Relaxed structures: Cmcm YGe3(010) on P-4m2 AlGaAs2(001) [zincblende (100)]

2 cells of YGe3(010) on 2 of AlGaAs2(001), with [10-1] along [110]; the film is strained by +2.8% and −0.1% in the plane and −0.7% along its normal. The learned potential PET-MAD placed the film on the substrate, for up to three pairs of terminations. DFT then relaxed up to 6 Å on each side of the interface, with the rest of the substrate held and the rest of the film rigid, and the same atoms of each slab alone.

The interface (8 Al, 16 As, 8 Ga, 24 Ge and 8 Y atoms), relaxed in r2SCAN+rVV10:
64
Lattice="3.9959 3.9959 0 -3.9959 3.9959 0 0 0 56" pbc="T T F"
Ga 0 0 7.541
As -0.003 2.283 7.59
As 0 5.709 7.593
Al -1.999 5.991 9.084
Al 1.997 5.99 9.086
As -2.003 3.994 10.523
As 2.004 3.992 10.522
Ga 0 0 11.935
Ga 0 3.996 11.935
As 0 1.998 13.356
As 0 5.994 13.356
Al -1.998 1.998 14.771
Al 1.998 1.998 14.771
As -1.998 3.996 16.186
As 1.998 3.996 16.186
Ga 0 0 17.607
Ga 0 3.996 17.607
As 0 1.998 19.028
As 0 5.994 19.028
Al -1.998 1.998 20.443
Al 1.998 1.998 20.443
As -1.998 3.996 21.858
As 1.998 3.996 21.858
Ga 0 0.009 23.281
Ga 0 3.99 23.263
As 0.001 2.014 24.7
As 0.001 5.982 24.67
Al -1.978 6.007 26.094
Al 1.98 6.007 26.094
As -2.239 4.013 27.535
As 2.244 4.013 27.535
Ga 0.003 3.524 28.319
Y -2.012 5.922 29.838
Y 2.017 5.922 29.838
Ge 0.003 3.979 30.831
Ge 0.003 7.926 30.801
Ge 0.003 1.94 32.364
Ge 0.003 5.986 32.424
Y -1.988 3.961 33.283
Y 1.994 3.961 33.283
Ge 0.003 3.966 35.53
Ge 0.003 7.962 35.53
Ge -1.992 5.962 35.561
Ge 2.004 5.962 35.561
Ge 0.007 3.963 37.998
Ge -1.994 5.964 38.028
Ge 2.002 5.964 38.028
Ge 0.007 7.959 37.998
Y 0.005 1.966 40.261
Y 0.005 5.962 40.261
Ge -1.992 3.966 41.206
Ge 2.004 3.966 41.206
Ge -1.994 5.965 42.797
Ge 2.001 5.965 42.797
Y 0.004 3.966 43.745
Y 0.004 7.962 43.745
Ge 0.017 1.969 46.03
Ge -2.001 3.958 46
Ge 1.995 3.958 46
Ge 0.017 5.965 46.03
Ge 0.003 1.96 48.521
Ge -1.992 3.959 48.5
Ge 2.004 3.959 48.5
Ge 0.003 5.956 48.521

The strained slab of Cmcm YGe3(010) alone (24 Ge and 8 Y atoms), relaxed in r2SCAN+rVV10:
32
Lattice="3.9959 3.9959 0 -3.9959 3.9959 0 0 0 32" pbc="T T F"
Y -1.992 5.969 6.78
Y 2.004 5.969 6.78
Ge 0.006 3.971 7.328
Ge 0.006 7.967 7.328
Ge 0.006 1.973 9.037
Ge 0.006 5.968 9.037
Y -1.992 3.97 9.977
Y 2.004 3.97 9.977
Ge 0.006 3.973 12.194
Ge -1.99 5.968 12.225
Ge 2.006 5.968 12.225
Ge 0.006 7.968 12.194
Ge 0.01 3.969 14.662
Ge -1.991 5.97 14.693
Ge 2.005 5.97 14.693
Ge 0.01 7.965 14.662
Y 0.008 1.972 16.925
Y 0.008 5.968 16.925
Ge -1.989 3.972 17.87
Ge 2.007 3.972 17.87
Ge -1.992 5.971 19.461
Ge 2.004 5.971 19.461
Y 0.007 3.972 20.41
Y 0.007 7.968 20.41
Ge 0.02 1.975 22.695
Ge -1.998 3.964 22.664
Ge 1.998 3.964 22.664
Ge 0.02 5.971 22.695
Ge 0.006 1.966 25.185
Ge -1.989 3.965 25.165
Ge 2.007 3.965 25.165
Ge 0.005 5.962 25.185

The interface (8 Al, 16 As, 8 Ga, 24 Ge and 8 Y atoms), relaxed in r2SCAN+rVV10:
64
Lattice="3.9959 3.9959 0 -3.9959 3.9959 0 0 0 56" pbc="T T F"
Ga 0 0 7.502
As -0.003 2.283 7.55
As 0 5.709 7.554
Al -1.999 5.991 9.045
Al 1.997 5.99 9.047
As -2.003 3.994 10.483
As 2.004 3.992 10.483
Ga 0 0 11.896
Ga 0 3.996 11.896
As 0 1.998 13.317
As 0 5.994 13.317
Al -1.998 1.998 14.732
Al 1.998 1.998 14.732
As -1.998 3.996 16.147
As 1.998 3.996 16.147
Ga 0 0 17.568
Ga 0 3.996 17.568
As 0 1.998 18.989
As 0 5.994 18.989
Al -1.998 1.998 20.404
Al 1.998 1.998 20.404
As -1.998 3.996 21.819
As 1.998 3.996 21.819
Ga 0 3.996 23.216
Ga 0 0 23.254
As 0 2.029 24.654
As 0 5.963 24.654
Al -1.998 1.999 26.079
Al 1.998 1.999 26.079
As -2.205 3.997 27.451
As 2.206 3.997 27.451
Ga 0.001 3.998 28.404
Ge -2.632 3.998 29.921
Ge 2.635 3.998 29.921
Ge 0.001 2.18 30.143
Ge 0.001 5.816 30.143
Y -1.997 2.002 32.291
Y 1.999 2.002 32.291
Ge 0.001 0.004 33.188
Ge 0.001 4 33.187
Ge 0.001 2.002 34.78
Ge 0.001 5.998 34.78
Y -1.996 3.999 35.728
Y 2 3.999 35.728
Ge 0.001 0.003 37.96
Ge -1.995 1.999 37.991
Ge 0.001 3.999 37.96
Ge -1.995 5.995 37.991
Ge -3.991 3.996 40.428
Ge 0.005 3.996 40.428
Ge -1.996 2.001 40.459
Ge 2 2.001 40.459
Y 0.003 1.999 42.691
Y 0.003 5.995 42.691
Ge -1.994 3.998 43.637
Ge 2.002 3.998 43.637
Ge -1.996 2 45.248
Ge 2 2 45.248
Y -3.994 3.996 46.089
Y 0.002 3.996 46.089
Ge 0.031 2.005 48.528
Ge -1.997 3.974 48.516
Ge 1.999 3.974 48.516
Ge 0.031 6.001 48.528

The strained slab of Cmcm YGe3(010) alone (24 Ge and 8 Y atoms), relaxed in r2SCAN+rVV10:
32
Lattice="3.9959 3.9959 0 -3.9959 3.9959 0 0 0 33.6" pbc="T T F"
Ge -0.654 2.006 7.273
Ge 0.65 6.002 7.274
Ge 0.005 0.01 8.631
Ge 0.004 4.002 8.631
Y 2.003 2.006 10.029
Y -1.994 2.006 10.101
Ge 0.005 0.008 11.11
Ge 0.005 4.003 11.11
Ge 0.002 2.006 12.613
Ge 0.002 6.002 12.613
Y -1.996 4.002 13.562
Y 2 4.002 13.562
Ge 0.001 0.007 15.794
Ge -1.994 2.002 15.825
Ge 2.002 2.002 15.825
Ge 0.001 4.003 15.794
Ge -1.995 2.004 18.293
Ge 2.001 2.004 18.293
Ge -3.99 4 18.262
Ge 0.005 4 18.262
Y 0.004 2.002 20.525
Y 0.004 5.998 20.525
Ge -1.994 4.002 21.471
Ge 2.002 4.002 21.471
Ge -1.995 2.004 23.082
Ge 2.001 2.004 23.082
Y 0.003 0.004 23.923
Y 0.003 4 23.923
Ge -1.996 3.977 26.349
Ge 2 3.978 26.349
Ge 0.032 2.009 26.361
Ge 0.032 6.005 26.361

The interface (8 Al, 16 As, 8 Ga, 24 Ge and 8 Y atoms), relaxed in r2SCAN+rVV10:
64
Lattice="3.9959 3.9959 0 -3.9959 3.9959 0 0 0 56" pbc="T T F"
Ga 0 0 7.576
As -0.003 2.283 7.625
As 0 5.709 7.628
Al -1.999 5.991 9.119
Al 1.997 5.99 9.121
As -2.003 3.994 10.558
As 2.004 3.992 10.557
Ga 0 0 11.971
Ga 0 3.996 11.971
As 0 1.998 13.392
As 0 5.994 13.392
Al -1.998 1.998 14.806
Al 1.998 1.998 14.806
As -1.998 3.996 16.221
As 1.998 3.996 16.221
Ga 0 0 17.642
Ga 0 3.996 17.642
As 0 1.998 19.063
As 0 5.994 19.063
Al -1.998 1.998 20.478
Al 1.998 1.998 20.478
As -1.998 3.996 21.893
As 1.998 3.996 21.893
Ga 0 3.994 23.302
Ga 0 7.99 23.319
As -0.001 2.009 24.729
As -0.001 5.979 24.729
Al -1.999 5.992 26.147
Al 1.997 5.99 26.147
As -2.153 3.993 27.536
As 2.172 3.993 27.534
Ga 0.009 3.994 28.631
Ge -2.564 3.995 30.082
Ge 2.565 3.995 30.088
Ge 0.001 2.017 30.188
Ge 0.001 5.972 30.188
Ge 0.003 2.165 32.605
Ge -1.864 3.997 32.596
Ge 1.872 3.997 32.602
Ge 0.003 5.83 32.605
Y -1.996 1.999 34.834
Y -1.996 5.995 34.834
Ge 0.003 0.003 35.78
Ge 0.003 3.999 35.78
Ge 0.001 2.003 37.37
Ge 0 5.998 37.37
Y -1.997 3.999 38.319
Y 1.999 3.999 38.319
Ge 0 0.004 40.55
Ge -1.995 1.999 40.582
Ge 0 4 40.55
Ge -1.995 5.995 40.582
Ge -1.997 2.001 43.049
Ge 1.999 2.001 43.049
Ge -3.992 3.996 43.019
Ge 0.004 3.996 43.019
Y 0.003 1.999 45.257
Y 0.003 5.995 45.257
Ge -1.995 4 46.21
Ge 2.001 4 46.21
Ge -1.998 2 47.931
Ge 1.998 2 47.931
Y 0 0.005 48.43
Y 0 4.001 48.43

The strained slab of Cmcm YGe3(010) alone (24 Ge and 8 Y atoms), relaxed in r2SCAN+rVV10:
32
Lattice="3.9959 3.9959 0 -3.9959 3.9959 0 0 0 32" pbc="T T F"
Ge 0.006 2.007 6.848
Ge -1.992 4.005 6.806
Ge 2.004 4.005 6.806
Ge 0.006 6.003 6.848
Ge 0.006 2.007 9.334
Ge -1.991 4.005 9.282
Ge 2.005 4.005 9.282
Ge 0.006 6.003 9.334
Y -1.991 2.007 11.589
Y 2.005 2.007 11.589
Ge 0.008 0.011 12.534
Ge 0.008 4.007 12.534
Ge 0.005 2.011 14.125
Ge 0.005 6.006 14.125
Y -1.992 4.007 15.073
Y 2.004 4.007 15.073
Ge 0.005 0.012 17.305
Ge -1.99 2.007 17.337
Ge 2.005 2.007 17.337
Ge 0.005 4.008 17.305
Ge 0.009 0.008 19.774
Ge -1.992 2.009 19.804
Ge 2.004 2.009 19.804
Ge 0.009 4.004 19.774
Y 0.007 2.007 22.012
Y 0.008 6.003 22.012
Ge -1.99 4.008 22.965
Ge 2.005 4.008 22.965
Ge -1.993 2.007 24.686
Ge 2.003 2.007 24.686
Y 0.005 0.013 25.185
Y 0.005 4.009 25.185
